Relaxed structures from a DFT study of these cases:
- H2O adsorbed on a full inhibitor layer of acetic acid (bound by AcOH → C2H3O2* + ½ H2; 5.6 per nm²) on bare TiN(100)
- the reaction C2H3O2* + H2O → AcOH + OH* at a full inhibitor layer of acetic acid (bound by AcOH → C2H3O2* + ½ H2; 5.6 per nm²) on bare TiN(100)

They can include metastable forms and reference structures, such as a clean host or a free molecule. Learned potentials proposed many of the starting structures, and made any amorphous part.

A slab (C20H30N80O20Ti80), relaxed in r2SCAN+rVV10 with the first 80 atoms held:
230
Lattice="13.3585 0 0 0 13.3585 0 0 0 27.5" pbc="T T F"
N 0 0 6
N 6.679 0 6
Ti 4.676 0.668 6
Ti 11.355 0.668 6
N 2.672 1.336 6
N 9.351 1.336 6
Ti 0.668 2.004 6
Ti 7.347 2.004 6
N 5.343 2.672 6
N 12.023 2.672 6
Ti 3.34 3.34 6
Ti 10.019 3.34 6
N 1.336 4.008 6
N 8.015 4.008 6
Ti 6.011 4.676 6
Ti 12.691 4.676 6
N 4.008 5.343 6
N 10.687 5.343 6
Ti 2.004 6.011 6
Ti 8.683 6.011 6
N 0 6.679 6
N 6.679 6.679 6
Ti 4.676 7.347 6
Ti 11.355 7.347 6
N 2.672 8.015 6
N 9.351 8.015 6
Ti 0.668 8.683 6
Ti 7.347 8.683 6
N 5.343 9.351 6
N 12.023 9.351 6
Ti 3.34 10.019 6
Ti 10.019 10.019 6
N 1.336 10.687 6
N 8.015 10.687 6
Ti 6.011 11.355 6
Ti 12.691 11.355 6
N 4.008 12.023 6
N 10.687 12.023 6
Ti 2.004 12.691 6
Ti 8.683 12.691 6
Ti 0 0 8.112
Ti 6.679 0 8.112
N 4.676 0.668 8.112
N 11.355 0.668 8.112
Ti 2.672 1.336 8.112
Ti 9.351 1.336 8.112
N 0.668 2.004 8.112
N 7.347 2.004 8.112
Ti 5.343 2.672 8.112
Ti 12.023 2.672 8.112
N 3.34 3.34 8.112
N 10.019 3.34 8.112
Ti 1.336 4.008 8.112
Ti 8.015 4.008 8.112
N 6.011 4.676 8.112
N 12.691 4.676 8.112
Ti 4.008 5.343 8.112
Ti 10.687 5.343 8.112
N 2.004 6.011 8.112
N 8.683 6.011 8.112
Ti 0 6.679 8.112
Ti 6.679 6.679 8.112
N 4.676 7.347 8.112
N 11.355 7.347 8.112
Ti 2.672 8.015 8.112
Ti 9.351 8.015 8.112
N 0.668 8.683 8.112
N 7.347 8.683 8.112
Ti 5.343 9.351 8.112
Ti 12.023 9.351 8.112
N 3.34 10.019 8.112
N 10.019 10.019 8.112
Ti 1.336 10.687 8.112
Ti 8.015 10.687 8.112
N 6.011 11.355 8.112
N 12.691 11.355 8.112
Ti 4.008 12.023 8.112
Ti 10.687 12.023 8.112
N 2.004 12.691 8.112
N 8.683 12.691 8.112
Ti 4.677 0.672 10.224
Ti 11.354 0.663 10.228
Ti 0.661 2.009 10.226
Ti 7.357 1.994 10.222
N 5.347 2.672 10.249
Ti 3.339 3.347 10.223
Ti 10.023 3.339 10.229
Ti 6.012 4.675 10.209
Ti 12.691 4.675 10.243
Ti 2 6.011 10.229
Ti 8.684 6.005 10.222
N 6.675 6.68 10.25
Ti 11.363 7.343 10.226
Ti 4.664 7.357 10.222
Ti 0.668 8.688 10.228
Ti 7.346 8.678 10.224
Ti 3.339 10.025 10.235
Ti 10.012 10.011 10.221
Ti 6.012 11.354 10.218
Ti 12.691 11.355 10.219
Ti 2.01 12.699 10.221
Ti 8.682 12.685 10.234
N 0.002 0.001 10.254
N 2.671 1.344 10.254
N 9.355 1.331 10.259
N 12.02 2.671 10.262
N 1.334 4.008 10.261
N 8.016 4.002 10.251
N 4.007 5.349 10.251
N 10.689 5.343 10.26
N 0.002 6.68 10.262
N 2.667 8.02 10.26
N 9.352 8.007 10.254
N 5.341 9.353 10.256
N 12.02 9.35 10.254
N 1.339 10.692 10.256
N 8.013 10.683 10.254
N 4.009 12.026 10.254
N 10.684 12.018 10.256
N 6.681 13.357 10.255
N 6.012 4.676 12.238
N 6.011 11.355 12.247
N 12.69 11.355 12.248
N 11.367 0.633 12.298
N 4.669 0.704 12.288
N 0.645 1.992 12.296
N 7.364 1.974 12.288
N 3.371 3.358 12.293
N 10.006 3.36 12.294
N 2.017 5.991 12.294
N 8.652 5.993 12.295
N 4.658 7.378 12.288
N 11.378 7.358 12.294
N 7.355 8.646 12.288
N 0.655 8.719 12.299
N 9.989 9.994 12.284
N 2.033 12.716 12.283
Ti 9.36 1.318 12.376
Ti 2.678 1.358 12.363
Ti 5.356 2.68 12.352
Ti 12.015 2.67 12.379
Ti 1.335 4.002 12.375
Ti 8.012 4.001 12.354
N 12.691 4.675 12.372
Ti 10.685 5.349 12.375
Ti 4.011 5.35 12.354
Ti 0.009 6.68 12.378
Ti 6.67 6.67 12.353
Ti 2.661 8.035 12.377
Ti 9.342 7.992 12.365
Ti 5.337 9.355 12.367
Ti 12.023 9.358 12.361
N 3.341 10.03 12.367
Ti 1.343 10.704 12.367
Ti 8.01 10.671 12.363
Ti 4.014 12.039 12.364
Ti 10.68 12.005 12.366
N 8.681 12.679 12.365
Ti 0 13.352 12.362
Ti 6.683 13.352 12.367
O 9.684 1.481 14.392
O 2.559 1.686 14.396
O 11.697 2.484 14.39
O 5.692 2.814 14.385
O 1.543 3.694 14.389
O 7.706 3.813 14.372
O 4.319 5.538 14.378
O 10.505 5.669 14.389
O 6.33 6.544 14.38
O 0.327 6.858 14.391
O 9.486 7.676 14.394
O 2.342 7.856 14.393
O 5.691 9.488 14.387
O 11.821 9.651 14.38
O 7.72 10.457 14.379
O 1.215 11.053 14.383
O 10.809 11.658 14.383
O 4.299 12.262 14.382
O 0.203 13.059 14.378
O 6.328 13.231 14.388
C 10.693 1.979 14.969
C 2.092 2.715 14.967
C 6.737 3.244 14.951
C 5.285 6.118 14.95
C 10.011 6.677 14.968
C 1.344 7.336 14.97
C 6.735 9.913 14.957
C 11.24 10.617 14.955
C 0.789 12.096 14.953
C 5.274 12.827 14.957
C 6.865 3.034 16.433
C 5.164 6.354 16.428
C 6.835 9.736 16.446
C 11.013 10.498 16.434
C 1.035 12.222 16.428
C 5.15 13.062 16.435
C 10.682 2.001 16.47
C 2.242 2.808 16.459
C 10.092 6.712 16.467
C 1.389 7.242 16.467
H 2.018 12.688 16.54
H 4.61 0.646 16.56
H 7.427 2.106 16.573
H 4.646 7.309 16.552
H 7.358 8.791 16.619
H 10.084 9.935 16.565
H 3.183 3.329 16.655
H 1.892 6.304 16.718
H 10.967 7.312 16.734
H 10.129 2.89 16.784
H 10.164 1.124 16.855
H 2.291 1.819 16.909
H 11.695 2.065 16.86
H 5.889 2.924 16.901
H 1.429 3.392 16.886
H 7.431 3.846 16.886
H 4.563 5.577 16.898
H 10.222 5.71 16.87
H 6.144 6.427 16.894
H 0.383 7.211 16.88
H 9.212 7.195 16.888
H 1.964 8.066 16.885
H 5.847 9.673 16.897
H 11.821 9.939 16.904
H 7.422 10.539 16.887
H 1.069 11.242 16.899
H 10.892 11.479 16.888
H 4.568 12.268 16.901
H 0.29 12.865 16.893
H 6.129 13.157 16.899

A slab (C20H32N80O21Ti80), relaxed in r2SCAN+rVV10 with the first 80 atoms held:
233
Lattice="13.3585 0 0 0 13.3585 0 0 0 27.5" pbc="T T F"
N 0 0 6
N 6.679 0 6
Ti 4.676 0.668 6
Ti 11.355 0.668 6
N 2.672 1.336 6
N 9.351 1.336 6
Ti 0.668 2.004 6
Ti 7.347 2.004 6
N 5.343 2.672 6
N 12.023 2.672 6
Ti 3.34 3.34 6
Ti 10.019 3.34 6
N 1.336 4.008 6
N 8.015 4.008 6
Ti 6.011 4.676 6
Ti 12.691 4.676 6
N 4.008 5.343 6
N 10.687 5.343 6
Ti 2.004 6.011 6
Ti 8.683 6.011 6
N 0 6.679 6
N 6.679 6.679 6
Ti 4.676 7.347 6
Ti 11.355 7.347 6
N 2.672 8.015 6
N 9.351 8.015 6
Ti 0.668 8.683 6
Ti 7.347 8.683 6
N 5.343 9.351 6
N 12.023 9.351 6
Ti 3.34 10.019 6
Ti 10.019 10.019 6
N 1.336 10.687 6
N 8.015 10.687 6
Ti 6.011 11.355 6
Ti 12.691 11.355 6
N 4.008 12.023 6
N 10.687 12.023 6
Ti 2.004 12.691 6
Ti 8.683 12.691 6
Ti 0 0 8.112
Ti 6.679 0 8.112
N 4.676 0.668 8.112
N 11.355 0.668 8.112
Ti 2.672 1.336 8.112
Ti 9.351 1.336 8.112
N 0.668 2.004 8.112
N 7.347 2.004 8.112
Ti 5.343 2.672 8.112
Ti 12.023 2.672 8.112
N 3.34 3.34 8.112
N 10.019 3.34 8.112
Ti 1.336 4.008 8.112
Ti 8.015 4.008 8.112
N 6.011 4.676 8.112
N 12.691 4.676 8.112
Ti 4.008 5.343 8.112
Ti 10.687 5.343 8.112
N 2.004 6.011 8.112
N 8.683 6.011 8.112
Ti 0 6.679 8.112
Ti 6.679 6.679 8.112
N 4.676 7.347 8.112
N 11.355 7.347 8.112
Ti 2.672 8.015 8.112
Ti 9.351 8.015 8.112
N 0.668 8.683 8.112
N 7.347 8.683 8.112
Ti 5.343 9.351 8.112
Ti 12.023 9.351 8.112
N 3.34 10.019 8.112
N 10.019 10.019 8.112
Ti 1.336 10.687 8.112
Ti 8.015 10.687 8.112
N 6.011 11.355 8.112
N 12.691 11.355 8.112
Ti 4.008 12.023 8.112
Ti 10.687 12.023 8.112
N 2.004 12.691 8.112
N 8.683 12.691 8.112
Ti 4.677 0.673 10.222
Ti 11.354 0.663 10.229
Ti 0.66 2.008 10.226
Ti 7.358 1.994 10.222
N 5.348 2.672 10.249
Ti 3.34 3.347 10.222
Ti 10.022 3.339 10.23
Ti 6.013 4.675 10.209
Ti 12.69 4.675 10.243
Ti 2 6.011 10.228
Ti 8.683 6.005 10.223
Ti 11.363 7.344 10.227
Ti 4.664 7.357 10.223
Ti 0.667 8.687 10.229
Ti 7.346 8.678 10.226
Ti 3.339 10.025 10.24
Ti 10.013 10.011 10.222
Ti 6.013 11.355 10.217
Ti 12.691 11.354 10.22
Ti 2.01 12.699 10.22
Ti 8.683 12.685 10.235
N 0.001 0.001 10.254
N 2.671 1.344 10.253
N 9.356 1.331 10.26
N 12.02 2.671 10.262
N 1.334 4.008 10.26
N 8.016 4.002 10.252
N 4.007 5.349 10.251
N 10.689 5.343 10.261
N 0.002 6.679 10.262
N 6.675 6.68 10.251
N 2.667 8.021 10.259
N 9.352 8.007 10.255
N 5.342 9.353 10.255
N 12.021 9.351 10.255
N 1.339 10.692 10.256
N 8.014 10.683 10.254
N 4.009 12.026 10.252
N 10.684 12.017 10.256
N 6.681 13.357 10.256
N 6.011 4.677 12.238
N 6.012 11.356 12.247
N 11.367 0.632 12.298
N 4.669 0.707 12.283
N 0.645 1.992 12.295
N 7.364 1.973 12.288
N 3.371 3.359 12.29
N 10.005 3.36 12.295
N 2.016 5.989 12.29
N 8.651 5.993 12.295
N 4.658 7.378 12.286
N 11.378 7.358 12.295
N 7.353 8.647 12.291
N 0.655 8.719 12.298
N 9.99 9.994 12.285
N 12.693 11.355 12.253
N 2.032 12.717 12.282
Ti 9.36 1.318 12.378
Ti 2.676 1.358 12.363
Ti 5.353 2.679 12.352
Ti 12.016 2.669 12.379
Ti 1.336 4.003 12.375
Ti 8.01 4.002 12.356
N 12.69 4.675 12.369
Ti 4.013 5.349 12.356
Ti 10.684 5.347 12.377
Ti 0.005 6.681 12.381
Ti 6.668 6.672 12.357
Ti 2.66 8.031 12.373
Ti 9.343 7.993 12.365
Ti 5.34 9.358 12.357
Ti 12.025 9.359 12.363
N 3.342 10.032 12.377
Ti 1.345 10.707 12.361
Ti 8.01 10.671 12.36
Ti 4.014 12.042 12.36
Ti 10.682 12.004 12.368
N 8.681 12.678 12.364
Ti 0.001 13.35 12.36
Ti 6.684 13.353 12.371
O 9.688 1.479 14.391
O 2.555 1.684 14.39
O 11.701 2.48 14.388
O 5.686 2.813 14.378
O 1.541 3.693 14.386
O 7.7 3.81 14.373
O 4.316 5.541 14.376
O 10.501 5.669 14.386
O 6.322 6.554 14.381
O 0.327 6.846 14.388
O 9.486 7.676 14.394
O 2.342 7.834 14.373
O 5.684 9.505 14.408
O 11.826 9.652 14.378
O 7.722 10.45 14.38
O 1.25 11.061 14.41
O 10.806 11.654 14.385
O 4.293 12.274 14.361
O 0.203 13.049 14.379
O 6.326 13.227 14.389
C 6.73 3.239 14.949
C 10.702 1.968 14.969
C 2.086 2.71 14.965
C 5.274 6.135 14.952
C 10.007 6.675 14.968
C 1.354 7.306 14.965
C 6.744 9.92 14.973
C 11.237 10.613 14.956
C 0.794 12.105 14.971
C 5.27 12.819 14.954
H 4.115 9.714 15.579
H 2.709 10.236 15.651
O 3.439 9.966 16.228
C 6.852 3.02 16.429
C 5.136 6.392 16.423
C 11.001 10.48 16.432
C 5.14 12.999 16.436
C 10.699 1.956 16.47
C 2.22 2.793 16.458
C 10.083 6.695 16.467
C 1.432 7.188 16.456
H 4.588 7.333 16.536
C 6.859 9.738 16.458
C 1.008 12.236 16.45
H 4.543 0.544 16.595
H 7.411 2.089 16.565
H 7.33 8.764 16.619
H 10.079 9.904 16.55
H 2.045 12.55 16.598
H 3.14 3.345 16.669
H 1.919 6.234 16.676
H 11.05 7.128 16.739
H 10.313 1.003 16.829
H 10.023 2.743 16.813
H 2.298 1.802 16.899
H 11.696 2.15 16.859
H 5.874 2.907 16.892
H 1.385 3.348 16.882
H 7.417 3.828 16.892
H 4.554 5.606 16.9
H 10.044 5.682 16.862
H 6.112 6.497 16.894
H 0.434 7.166 16.891
H 9.296 7.315 16.89
H 2.04 7.994 16.864
H 5.882 9.734 16.938
H 11.81 9.926 16.903
H 7.503 10.506 16.884
H 0.891 11.273 16.946
H 10.864 11.455 16.894
H 4.603 12.151 16.86
H 0.339 12.983 16.873
H 6.114 13.137 16.901

A slab (C20H32N80O21Ti80), relaxed in r2SCAN+rVV10 with the first 80 atoms held:
233
Lattice="13.3585 0 0 0 13.3585 0 0 0 27.5" pbc="T T F"
N 0 0 6
N 6.679 0 6
Ti 4.676 0.668 6
Ti 11.355 0.668 6
N 2.672 1.336 6
N 9.351 1.336 6
Ti 0.668 2.004 6
Ti 7.347 2.004 6
N 5.343 2.672 6
N 12.023 2.672 6
Ti 3.34 3.34 6
Ti 10.019 3.34 6
N 1.336 4.008 6
N 8.015 4.008 6
Ti 6.011 4.676 6
Ti 12.691 4.676 6
N 4.008 5.343 6
N 10.687 5.343 6
Ti 2.004 6.011 6
Ti 8.683 6.011 6
N 0 6.679 6
N 6.679 6.679 6
Ti 4.676 7.347 6
Ti 11.355 7.347 6
N 2.672 8.015 6
N 9.351 8.015 6
Ti 0.668 8.683 6
Ti 7.347 8.683 6
N 5.343 9.351 6
N 12.023 9.351 6
Ti 3.34 10.019 6
Ti 10.019 10.019 6
N 1.336 10.687 6
N 8.015 10.687 6
Ti 6.011 11.355 6
Ti 12.691 11.355 6
N 4.008 12.023 6
N 10.687 12.023 6
Ti 2.004 12.691 6
Ti 8.683 12.691 6
Ti 0 0 8.112
Ti 6.679 0 8.112
N 4.676 0.668 8.112
N 11.355 0.668 8.112
Ti 2.672 1.336 8.112
Ti 9.351 1.336 8.112
N 0.668 2.004 8.112
N 7.347 2.004 8.112
Ti 5.343 2.672 8.112
Ti 12.023 2.672 8.112
N 3.34 3.34 8.112
N 10.019 3.34 8.112
Ti 1.336 4.008 8.112
Ti 8.015 4.008 8.112
N 6.011 4.676 8.112
N 12.691 4.676 8.112
Ti 4.008 5.343 8.112
Ti 10.687 5.343 8.112
N 2.004 6.011 8.112
N 8.683 6.011 8.112
Ti 0 6.679 8.112
Ti 6.679 6.679 8.112
N 4.676 7.347 8.112
N 11.355 7.347 8.112
Ti 2.672 8.015 8.112
Ti 9.351 8.015 8.112
N 0.668 8.683 8.112
N 7.347 8.683 8.112
Ti 5.343 9.351 8.112
Ti 12.023 9.351 8.112
N 3.34 10.019 8.112
N 10.019 10.019 8.112
Ti 1.336 10.687 8.112
Ti 8.015 10.687 8.112
N 6.011 11.355 8.112
N 12.691 11.355 8.112
Ti 4.008 12.023 8.112
Ti 10.687 12.023 8.112
N 2.004 12.691 8.112
N 8.683 12.691 8.112
Ti 4.677 0.673 10.224
Ti 11.354 0.663 10.23
Ti 0.661 2.007 10.226
Ti 7.358 1.993 10.222
N 5.348 2.671 10.249
Ti 3.34 3.345 10.221
Ti 10.022 3.339 10.228
Ti 6.011 4.676 10.207
Ti 12.69 4.675 10.247
Ti 2 6.012 10.227
Ti 8.683 6.006 10.221
N 6.674 6.68 10.25
Ti 11.362 7.344 10.226
Ti 4.664 7.358 10.222
Ti 0.669 8.688 10.23
Ti 7.346 8.678 10.224
Ti 3.34 10.025 10.235
Ti 10.012 10.01 10.222
Ti 6.011 11.355 10.218
Ti 12.691 11.355 10.219
Ti 2.01 12.699 10.222
Ti 8.683 12.685 10.235
N 0.002 0.001 10.255
N 2.671 1.344 10.255
N 9.356 1.331 10.259
N 12.02 2.672 10.261
N 1.334 4.008 10.259
N 8.016 4.002 10.251
N 4.007 5.349 10.25
N 10.689 5.343 10.259
N 0.002 6.679 10.261
N 2.667 8.02 10.26
N 9.351 8.008 10.255
N 5.342 9.353 10.256
N 12.021 9.351 10.254
N 1.339 10.692 10.257
N 8.014 10.684 10.255
N 4.009 12.026 10.255
N 10.684 12.017 10.257
N 6.681 13.356 10.256
N 6.011 4.676 12.237
N 6.011 11.355 12.247
N 12.691 11.355 12.248
N 11.368 0.635 12.304
N 4.669 0.705 12.286
N 0.645 1.992 12.295
N 7.364 1.973 12.287
N 3.373 3.358 12.289
N 10.004 3.36 12.292
N 2.018 5.991 12.292
N 8.65 5.993 12.29
N 4.658 7.377 12.287
N 11.378 7.359 12.295
N 7.354 8.646 12.286
N 0.655 8.716 12.304
N 9.989 9.993 12.284
N 2.034 12.716 12.284
Ti 9.362 1.317 12.374
Ti 2.68 1.357 12.367
Ti 5.355 2.68 12.354
Ti 12.011 2.671 12.373
Ti 1.338 4.001 12.373
Ti 8.011 4.001 12.354
N 12.691 4.676 12.383
Ti 4.011 5.35 12.354
Ti 10.685 5.351 12.374
Ti 0.012 6.68 12.373
Ti 6.667 6.671 12.354
Ti 2.661 8.034 12.374
Ti 9.343 7.993 12.367
Ti 5.339 9.356 12.369
Ti 12.023 9.356 12.363
N 3.341 10.031 12.367
Ti 1.341 10.704 12.37
Ti 8.01 10.672 12.365
Ti 4.012 12.037 12.365
Ti 10.682 12.006 12.37
N 8.682 12.679 12.367
Ti 0 13.354 12.363
Ti 6.684 13.353 12.369
O 9.688 1.488 14.395
O 2.562 1.685 14.393
O 11.683 2.525 14.41
O 5.692 2.814 14.38
O 1.556 3.693 14.369
O 7.705 3.813 14.373
O 4.315 5.538 14.372
O 10.47 5.66 14.371
O 6.328 6.538 14.38
O 0.34 6.826 14.41
O 9.462 7.667 14.393
O 2.336 7.862 14.395
O 5.695 9.481 14.387
O 11.821 9.647 14.377
O 7.723 10.451 14.38
O 1.212 11.056 14.382
O 10.81 11.653 14.383
O 4.3 12.259 14.38
O 0.2 13.062 14.377
O 6.327 13.229 14.387
C 6.738 3.238 14.95
C 5.28 6.117 14.949
C 10.675 2.005 14.985
C 2.099 2.717 14.963
C 9.927 6.637 14.965
C 1.35 7.342 14.985
C 6.745 9.896 14.957
C 11.234 10.609 14.954
C 0.783 12.098 14.954
C 5.277 12.817 14.957
H 12.436 3.97 15.642
H 12.946 5.383 15.641
O 12.694 4.676 16.254
C 6.862 3.006 16.427
C 5.15 6.357 16.425
C 6.858 9.688 16.44
C 10.986 10.482 16.428
C 1.021 12.217 16.431
C 5.16 13.031 16.439
C 10.659 2.043 16.485
C 2.226 2.823 16.453
C 9.805 6.533 16.455
C 1.371 7.292 16.484
H 4.677 7.335 16.542
H 9.986 10.053 16.538
H 4.632 0.62 16.582
H 7.34 2.03 16.552
H 7.38 8.738 16.589
H 2.02 12.645 16.551
H 3.15 3.373 16.657
H 8.906 5.946 16.664
H 10.393 3.058 16.793
H 1.637 6.274 16.782
H 9.931 1.338 16.879
H 2.298 1.839 16.91
H 11.655 1.839 16.875
H 5.883 2.972 16.902
H 1.388 3.395 16.852
H 7.499 3.759 16.888
H 4.507 5.61 16.886
H 10.665 5.997 16.855
H 6.127 6.388 16.904
H 0.376 7.492 16.879
H 9.694 7.517 16.907
H 2.101 7.992 16.882
H 5.875 9.62 16.901
H 11.706 9.809 16.888
H 7.451 10.481 16.893
H 1.013 11.236 16.902
H 10.989 11.46 16.906
H 4.571 12.237 16.894
H 0.298 12.888 16.89
H 6.142 13.107 16.901

A slab (C20H30N80O20Ti80), relaxed in r2SCAN+rVV10 with the first 80 atoms held:
230
Lattice="13.3585 0 0 0 13.3585 0 0 0 27.5" pbc="T T F"
N 0 0 6
N 6.679 0 6
Ti 4.676 0.668 6
Ti 11.355 0.668 6
N 2.672 1.336 6
N 9.351 1.336 6
Ti 0.668 2.004 6
Ti 7.347 2.004 6
N 5.343 2.672 6
N 12.023 2.672 6
Ti 3.34 3.34 6
Ti 10.019 3.34 6
N 1.336 4.008 6
N 8.015 4.008 6
Ti 6.011 4.676 6
Ti 12.691 4.676 6
N 4.008 5.343 6
N 10.687 5.343 6
Ti 2.004 6.011 6
Ti 8.683 6.011 6
N 0 6.679 6
N 6.679 6.679 6
Ti 4.676 7.347 6
Ti 11.355 7.347 6
N 2.672 8.015 6
N 9.351 8.015 6
Ti 0.668 8.683 6
Ti 7.347 8.683 6
N 5.343 9.351 6
N 12.023 9.351 6
Ti 3.34 10.019 6
Ti 10.019 10.019 6
N 1.336 10.687 6
N 8.015 10.687 6
Ti 6.011 11.355 6
Ti 12.691 11.355 6
N 4.008 12.023 6
N 10.687 12.023 6
Ti 2.004 12.691 6
Ti 8.683 12.691 6
Ti 0 0 8.112
Ti 6.679 0 8.112
N 4.676 0.668 8.112
N 11.355 0.668 8.112
Ti 2.672 1.336 8.112
Ti 9.351 1.336 8.112
N 0.668 2.004 8.112
N 7.347 2.004 8.112
Ti 5.343 2.672 8.112
Ti 12.023 2.672 8.112
N 3.34 3.34 8.112
N 10.019 3.34 8.112
Ti 1.336 4.008 8.112
Ti 8.015 4.008 8.112
N 6.011 4.676 8.112
N 12.691 4.676 8.112
Ti 4.008 5.343 8.112
Ti 10.687 5.343 8.112
N 2.004 6.011 8.112
N 8.683 6.011 8.112
Ti 0 6.679 8.112
Ti 6.679 6.679 8.112
N 4.676 7.347 8.112
N 11.355 7.347 8.112
Ti 2.672 8.015 8.112
Ti 9.351 8.015 8.112
N 0.668 8.683 8.112
N 7.347 8.683 8.112
Ti 5.343 9.351 8.112
Ti 12.023 9.351 8.112
N 3.34 10.019 8.112
N 10.019 10.019 8.112
Ti 1.336 10.687 8.112
Ti 8.015 10.687 8.112
N 6.011 11.355 8.112
N 12.691 11.355 8.112
Ti 4.008 12.023 8.112
Ti 10.687 12.023 8.112
N 2.004 12.691 8.112
N 8.683 12.691 8.112
Ti 4.677 0.673 10.224
Ti 11.354 0.663 10.228
Ti 0.661 2.008 10.226
Ti 7.358 1.994 10.222
N 5.348 2.672 10.25
Ti 3.34 3.346 10.223
Ti 10.023 3.34 10.229
Ti 6.011 4.676 10.208
Ti 12.691 4.675 10.243
Ti 2 6.012 10.229
Ti 8.683 6.005 10.222
N 6.675 6.679 10.249
Ti 11.363 7.343 10.226
Ti 4.665 7.357 10.222
Ti 0.669 8.688 10.228
Ti 7.346 8.678 10.224
Ti 3.34 10.024 10.235
Ti 10.012 10.01 10.221
Ti 6.011 11.355 10.218
Ti 12.691 11.355 10.218
Ti 2.011 12.699 10.221
Ti 8.682 12.685 10.235
N 0.002 0.001 10.254
N 2.671 1.344 10.255
N 9.356 1.331 10.26
N 12.02 2.671 10.262
N 1.334 4.008 10.26
N 8.016 4.002 10.251
N 4.006 5.349 10.251
N 10.689 5.343 10.261
N 0.002 6.68 10.262
N 2.667 8.02 10.26
N 9.352 8.007 10.254
N 5.342 9.353 10.256
N 12.021 9.35 10.254
N 1.339 10.692 10.256
N 8.013 10.683 10.255
N 4.009 12.026 10.255
N 10.684 12.017 10.256
N 6.681 13.356 10.256
N 6.011 4.676 12.238
N 6.011 11.355 12.247
N 12.69 11.355 12.249
N 11.367 0.632 12.297
N 4.668 0.705 12.287
N 0.646 1.993 12.296
N 7.364 1.973 12.287
N 3.371 3.359 12.293
N 10.006 3.36 12.295
N 2.017 5.991 12.294
N 8.652 5.993 12.295
N 4.659 7.377 12.287
N 11.378 7.359 12.295
N 7.355 8.646 12.288
N 0.656 8.718 12.299
N 9.989 9.994 12.283
N 2.033 12.716 12.284
Ti 9.359 1.317 12.376
Ti 2.679 1.36 12.364
Ti 5.356 2.68 12.354
Ti 12.014 2.67 12.379
Ti 1.335 4.002 12.375
Ti 8.012 4.003 12.354
N 12.691 4.675 12.37
Ti 4.012 5.35 12.355
Ti 10.686 5.348 12.376
Ti 0.008 6.682 12.379
Ti 6.668 6.671 12.353
Ti 2.662 8.035 12.377
Ti 9.342 7.991 12.364
Ti 5.339 9.356 12.367
Ti 12.022 9.358 12.361
N 3.341 10.03 12.367
Ti 1.341 10.704 12.368
Ti 8.011 10.671 12.364
Ti 4.012 12.038 12.364
Ti 10.681 12.005 12.367
N 8.681 12.678 12.366
Ti 0.001 13.352 12.36
Ti 6.683 13.352 12.367
O 9.684 1.48 14.392
O 2.556 1.687 14.396
O 11.698 2.481 14.389
O 5.696 2.81 14.385
O 1.538 3.693 14.388
O 7.709 3.81 14.372
O 4.321 5.535 14.38
O 10.507 5.672 14.389
O 6.332 6.54 14.378
O 0.331 6.851 14.392
O 9.488 7.678 14.394
O 2.346 7.85 14.393
O 5.69 9.487 14.386
O 11.821 9.65 14.38
O 7.719 10.455 14.381
O 1.213 11.053 14.383
O 10.81 11.657 14.383
O 4.297 12.262 14.382
O 0.204 13.061 14.378
O 6.326 13.229 14.388
C 10.695 1.976 14.969
C 2.083 2.712 14.967
C 6.745 3.233 14.95
C 5.293 6.106 14.952
C 10.021 6.684 14.968
C 1.354 7.317 14.969
C 6.735 9.909 14.957
C 11.242 10.617 14.955
C 0.788 12.098 14.953
C 5.274 12.823 14.957
C 6.882 3.002 16.427
C 5.188 6.316 16.435
C 6.833 9.721 16.444
C 11.016 10.5 16.435
C 1.031 12.219 16.429
C 5.151 13.051 16.436
C 10.686 1.995 16.47
H 7.435 2.066 16.548
C 2.213 2.801 16.461
C 10.127 6.727 16.465
C 1.42 7.188 16.464
H 2.045 12.611 16.546
H 4.601 0.629 16.568
H 4.679 7.273 16.584
H 7.333 8.763 16.611
H 10.061 9.983 16.567
H 3.12 3.375 16.674
H 1.949 6.256 16.684
H 11.056 7.249 16.708
H 10.147 2.892 16.786
H 10.157 1.125 16.855
H 2.311 1.812 16.906
H 11.701 2.046 16.857
H 5.909 2.895 16.902
H 1.365 3.337 16.882
H 7.461 3.801 16.888
H 4.588 5.535 16.898
H 10.18 5.721 16.875
H 6.176 6.374 16.89
H 0.421 7.124 16.889
H 9.299 7.287 16.897
H 1.983 8.014 16.893
H 5.845 9.677 16.896
H 11.798 9.903 16.9
H 7.438 10.508 16.891
H 0.991 11.241 16.907
H 10.942 11.484 16.893
H 4.58 12.249 16.9
H 0.329 12.914 16.885
H 6.131 13.154 16.898
